Relaxed crystal structures

LuTiTaO6 (P21/c), relaxed in r2SCAN:
{"group": "P2_1/c", "cell": {"a": 5.14, "b": 14.531, "c": 5.534, "beta": 90.23}, "sites": [["Lu", "4e", 0.245, 0.0004, 0.2282], ["Ti", "4e", 0.1878, 0.6641, 0.1898], ["Ta", "4e", 0.3174, 0.1678, 0.6777], ["O", "4e", 0.0256, 0.0915, 0.5628], ["O", "4e", 0.0805, 0.5855, 0.4123], ["O", "4e", 0.1437, 0.2396, 0.3664], ["O", "4e", 0.3598, 0.7417, 0.8669], ["O", "4e", 0.4192, 0.0834, 0.9086], ["O", "4e", 0.4743, 0.5922, 0.073]]}

LuTiTaO6 (P21/c), relaxed in PBE0:
{"group": "P2_1/c", "cell": {"a": 5.139, "b": 14.52, "c": 5.551, "beta": 90.29}, "sites": [["Lu", "4e", 0.2453, 0.0004, 0.2267], ["Ti", "4e", 0.189, 0.664, 0.1885], ["Ta", "4e", 0.3162, 0.1683, 0.676], ["O", "4e", 0.022, 0.0926, 0.5632], ["O", "4e", 0.083, 0.5858, 0.4085], ["O", "4e", 0.1425, 0.2395, 0.3658], ["O", "4e", 0.3612, 0.742, 0.8652], ["O", "4e", 0.4168, 0.0834, 0.9048], ["O", "4e", 0.4771, 0.5934, 0.0741]]}

LuVO4 (I41/amd), relaxed in r2SCAN:
{"group": "I4_1/amd", "origin": 2, "cell": {"a": 7.016, "c": 6.215}, "sites": [["Lu", "4a", 0, 0.75, 0.125], ["V", "4b", 0, 0.25, 0.375], ["O", "16h", 0, 0.0631, 0.1996]]}

Lu2WO6 (P2/c), relaxed in r2SCAN:
{"group": "P2/c", "cell": {"a": 7.536, "b": 5.258, "c": 11.195, "beta": 104.74}, "sites": [["Lu", "2e", 0, 0.1833, 0.25], ["Lu", "2f", 0.5, 0.2395, 0.25], ["Lu", "4g", 0.2963, 0.3167, 0.9213], ["W", "4g", 0.2213, 0.2438, 0.6132], ["O", "4g", 0.012, 0.142, 0.8863], ["O", "4g", 0.1326, 0.3466, 0.4499], ["O", "4g", 0.2105, 0.4827, 0.2291], ["O", "4g", 0.2894, 0.036, 0.7744], ["O", "4g", 0.3476, 0.0332, 0.0696], ["O", "4g", 0.4396, 0.4588, 0.604]]}

Na2Lu2B2TeO10 (P21/c), relaxed in r2SCAN:
{"group": "P2_1/c", "cell": {"a": 6.245, "b": 9.818, "c": 6.652, "beta": 103.54}, "sites": [["Na", "4e", 0.4158, 0.1109, 0.8307], ["Lu", "4e", 0.1265, 0.6663, 0.0225], ["B", "4e", 0.3378, 0.1, 0.3727], ["Te", "2a", 0, 0, 0], ["O", "4e", 0.0041, 0.1519, 0.8211], ["O", "4e", 0.1628, 0.6166, 0.3623], ["O", "4e", 0.1964, 0.0612, 0.4911], ["O", "4e", 0.2919, 0.063, 0.1616], ["O", "4e", 0.4774, 0.6718, 0.0516]]}
